Relaxed structures from a DFT study of the reaction C2H5O* → C2H4O + H* at a full inhibitor layer of ethanol (bound by EtOH → C2H5O* + ½ H2; 4.2 per nm²) on bare Pt(111)

They can include metastable forms and reference structures, such as a clean host or a free molecule. Learned potentials proposed many of the starting structures, and made any amorphous part.

A slab (C14H35O7Pt100), relaxed in r2SCAN+rVV10 with the first 50 atoms held:
156
Lattice="13.878 0 0 -6.939 12.0187 0 0 0 27.5" pbc="T T F"
Pt 0 1.602 6
Pt 2.776 1.602 6
Pt 5.551 1.602 6
Pt 8.327 1.602 6
Pt 11.102 1.602 6
Pt -1.388 4.006 6
Pt 1.388 4.006 6
Pt 4.163 4.006 6
Pt 6.939 4.006 6
Pt 9.715 4.006 6
Pt -2.776 6.41 6
Pt 0 6.41 6
Pt 2.776 6.41 6
Pt 5.551 6.41 6
Pt 8.327 6.41 6
Pt -4.163 8.814 6
Pt -1.388 8.814 6
Pt 1.388 8.814 6
Pt 4.163 8.814 6
Pt 6.939 8.814 6
Pt -5.551 11.217 6
Pt -2.776 11.217 6
Pt 0 11.217 6
Pt 2.776 11.217 6
Pt 5.551 11.217 6
Pt 1.388 0.801 8.266
Pt 4.163 0.801 8.266
Pt 6.939 0.801 8.266
Pt 9.715 0.801 8.266
Pt 12.49 0.801 8.266
Pt 0 3.205 8.266
Pt 2.776 3.205 8.266
Pt 5.551 3.205 8.266
Pt 8.327 3.205 8.266
Pt 11.102 3.205 8.266
Pt -1.388 5.609 8.266
Pt 1.388 5.609 8.266
Pt 4.163 5.609 8.266
Pt 6.939 5.609 8.266
Pt 9.715 5.609 8.266
Pt -2.776 8.012 8.266
Pt 0 8.012 8.266
Pt 2.776 8.012 8.266
Pt 5.551 8.012 8.266
Pt 8.327 8.012 8.266
Pt -4.163 10.416 8.266
Pt -1.388 10.416 8.266
Pt 1.388 10.416 8.266
Pt 4.163 10.416 8.266
Pt 6.939 10.416 8.266
Pt 0.012 0.022 10.544
Pt 5.557 0.02 10.536
Pt 1.383 2.404 10.526
Pt 4.173 2.393 10.525
Pt 6.923 2.387 10.515
Pt 9.736 2.417 10.531
Pt 0.002 4.815 10.493
Pt 2.783 4.825 10.521
Pt 5.561 4.804 10.483
Pt 8.345 4.786 10.52
Pt 11.096 4.795 10.528
Pt -4.15 7.217 10.49
Pt -1.367 7.231 10.527
Pt 1.416 7.217 10.54
Pt 4.147 7.212 10.526
Pt 6.943 7.23 10.514
Pt -2.748 9.613 10.527
Pt 0 9.611 10.526
Pt 2.795 9.64 10.541
Pt 5.583 9.595 10.549
Pt 8.317 9.612 10.536
Pt -4.164 12.01 10.5
Pt 1.414 12.011 10.518
Pt 4.176 12.006 10.52
Pt -1.371 2.388 10.56
Pt 8.309 1.629 12.731
Pt 5.568 6.385 12.74
Pt 8.343 6.41 12.728
Pt 2.788 1.608 12.767
Pt 11.135 1.62 12.796
Pt -1.374 4.047 12.773
Pt 1.414 4.016 12.77
Pt 4.172 3.995 12.758
Pt 6.936 4.012 12.773
Pt -2.763 6.419 12.762
Pt 0.018 6.411 12.777
Pt -4.139 8.815 12.767
Pt 1.411 8.825 12.783
Pt 4.19 8.812 12.795
Pt -5.516 11.207 12.803
Pt -2.77 11.218 12.773
Pt 0.004 11.229 12.767
Pt 5.602 11.192 12.766
Pt 2.799 11.245 12.947
Pt 0.024 1.632 13.011
Pt 5.56 1.601 13.024
Pt 9.702 4.03 13.019
Pt 2.797 6.412 12.991
Pt -1.359 8.811 12.998
Pt 6.966 8.795 13.065
C 2.895 11.741 14.948
H 6.459 6.616 14.957
O 10.718 0.84 15.106
C 0.146 1.625 15.072
C 5.602 1.739 15.119
C 9.664 4.055 15.108
C 2.833 6.518 15.083
H 8.248 7.97 15.086
C 7.233 8.38 15.091
C -1.357 8.905 15.087
H 6.68 11.749 15.124
H 8.836 0.109 15.167
H 1.215 1.461 15.248
H -2.24 9.537 15.249
H -0.151 10.411 15.181
H 11.654 0.577 15.328
H 5.461 2.819 15.253
H 10.736 4.138 15.323
H 9.215 6.148 15.325
H 1.78 6.721 15.299
H 3.527 1.26 15.399
H 0.223 3.736 15.444
H 2.723 4.388 15.421
H -2.405 7.063 15.433
H 7.499 2.016 15.481
H 9.814 2.153 15.489
H 4.365 5.043 15.473
H 7.819 5.059 15.514
H -0.643 6.916 15.508
O 6.331 7.391 15.541
H 4.509 7.459 15.484
O 3.544 7.634 15.474
H -2.327 11.89 15.549
O 13.301 0.518 15.599
O 6.82 1.323 15.619
O 9.15 2.867 15.621
H -1.399 3.044 15.563
O -0.198 9.513 15.555
H 4.207 10.146 15.561
C 3.321 5.245 15.734
C 8.885 5.187 15.718
C 4.503 0.937 15.765
C -0.342 2.863 15.773
C -1.489 7.563 15.754
H 2.502 9.828 15.805
H 7.912 10.287 15.755
C 3.262 10.605 15.852
C 7.155 9.549 16.026
H 6.165 10.005 16.029
H 9.027 5.173 16.805
H 3.25 5.358 16.823
H -1.516 7.706 16.841
H 4.553 1.079 16.851
H -0.22 2.738 16.856
H 3.337 10.968 16.885
H 7.361 9.203 17.045

A slab (C12H31O6Pt100), relaxed in r2SCAN+rVV10 with the first 50 atoms held:
149
Lattice="13.878 0 0 -6.939 12.0187 0 0 0 27.5" pbc="T T F"
Pt 0 1.602 6
Pt 2.776 1.602 6
Pt 5.551 1.602 6
Pt 8.327 1.602 6
Pt 11.102 1.602 6
Pt -1.388 4.006 6
Pt 1.388 4.006 6
Pt 4.163 4.006 6
Pt 6.939 4.006 6
Pt 9.715 4.006 6
Pt -2.776 6.41 6
Pt 0 6.41 6
Pt 2.776 6.41 6
Pt 5.551 6.41 6
Pt 8.327 6.41 6
Pt -4.163 8.814 6
Pt -1.388 8.814 6
Pt 1.388 8.814 6
Pt 4.163 8.814 6
Pt 6.939 8.814 6
Pt -5.551 11.217 6
Pt -2.776 11.217 6
Pt 0 11.217 6
Pt 2.776 11.217 6
Pt 5.551 11.217 6
Pt 1.388 0.801 8.266
Pt 4.163 0.801 8.266
Pt 6.939 0.801 8.266
Pt 9.715 0.801 8.266
Pt 12.49 0.801 8.266
Pt 0 3.205 8.266
Pt 2.776 3.205 8.266
Pt 5.551 3.205 8.266
Pt 8.327 3.205 8.266
Pt 11.102 3.205 8.266
Pt -1.388 5.609 8.266
Pt 1.388 5.609 8.266
Pt 4.163 5.609 8.266
Pt 6.939 5.609 8.266
Pt 9.715 5.609 8.266
Pt -2.776 8.012 8.266
Pt 0 8.012 8.266
Pt 2.776 8.012 8.266
Pt 5.551 8.012 8.266
Pt 8.327 8.012 8.266
Pt -4.163 10.416 8.266
Pt -1.388 10.416 8.266
Pt 1.388 10.416 8.266
Pt 4.163 10.416 8.266
Pt 6.939 10.416 8.266
Pt 0.018 0.022 10.547
Pt 2.779 0.002 10.504
Pt 5.558 0.023 10.533
Pt 1.385 2.408 10.532
Pt 4.172 2.399 10.526
Pt 6.92 2.398 10.506
Pt 9.739 2.394 10.49
Pt -2.753 4.809 10.486
Pt 0.022 4.82 10.49
Pt 2.791 4.839 10.528
Pt 5.558 4.809 10.483
Pt 8.332 4.818 10.492
Pt -4.16 7.216 10.519
Pt -1.366 7.241 10.522
Pt 1.426 7.238 10.525
Pt 4.18 7.222 10.515
Pt -5.554 9.623 10.543
Pt -2.756 9.617 10.526
Pt -0.006 9.623 10.516
Pt 1.414 11.999 10.515
Pt 4.185 11.994 10.528
Pt 12.503 2.374 10.576
Pt 6.983 7.234 10.565
Pt 2.826 9.645 10.566
Pt 5.59 9.584 10.593
Pt 8.301 1.637 12.708
Pt 9.751 3.995 12.746
Pt 5.615 6.387 12.725
Pt 2.805 1.627 12.785
Pt 11.174 1.631 12.813
Pt 1.441 4.036 12.779
Pt 4.191 4.019 12.764
Pt 6.962 4.008 12.766
Pt -1.344 4.059 12.762
Pt -2.729 6.42 12.754
Pt 0.042 6.426 12.767
Pt -4.11 8.828 12.776
Pt 1.406 8.865 12.752
Pt -5.494 11.227 12.815
Pt -2.758 11.232 12.777
Pt 0.012 11.244 12.778
Pt 5.633 11.226 12.785
Pt 8.395 6.371 12.883
Pt 2.816 6.458 12.932
Pt 4.236 8.832 12.865
Pt 5.557 1.603 13.008
Pt 0.058 1.655 13.035
Pt -1.352 8.812 12.989
Pt 2.805 11.289 12.977
Pt 7.022 8.814 13.088
H 8.631 6.087 14.392
C 9.787 0.011 14.912
O 10.672 1.139 14.948
C 3.008 6.958 14.928
O 3.895 8.073 15.026
H 0.218 10.078 15.029
H 8.789 0.426 15.074
C 0.133 1.721 15.099
C 5.597 1.803 15.088
H 7.233 2.826 15.078
H 6.701 6.674 15.074
C 7.298 8.514 15.123
C -1.272 8.854 15.072
H 4.972 2.698 15.206
H 2.02 7.342 15.198
H 4.814 7.76 15.248
H 8.337 8.184 15.176
H 6.497 11.891 15.197
H 11.576 0.876 15.278
H 1.182 1.479 15.306
H -2.019 9.632 15.277
H 0.38 3.828 15.407
H 4.03 0.39 15.494
O 6.898 2.029 15.528
H -1.305 3.291 15.477
H 4.421 5.421 15.493
H -0.889 6.773 15.469
H -2.606 7.214 15.459
O 0 9.249 15.495
O 13.185 0.698 15.645
O 6.455 7.469 15.587
C -0.277 3.021 15.737
H 2.726 4.998 15.734
C -1.607 7.551 15.742
H 4.178 10.543 15.733
H 7.793 10.49 15.73
H -1.266 11.759 15.674
C 5.043 0.618 15.828
C 3.448 5.812 15.802
H 6.063 10.082 15.939
C 3.212 11 15.943
C 7.084 9.707 16.005
H 2.475 10.198 15.954
H -0.208 2.924 16.827
H 3.513 6.146 16.845
H -1.571 7.691 16.829
H 5.028 0.843 16.901
H 3.24 11.469 16.934
H 7.269 9.424 17.047

A molecule (C2H4O), relaxed in r2SCAN+rVV10:
7
C2H4O
C -0.02 0.803 -0.376
C 0.411 -0.397 -0.003
O -0.265 -1.303 0.749
H 0.613 1.438 -0.977
H -0.998 1.176 -0.094
H 1.385 -0.782 -0.276
H -1.126 -0.935 0.977
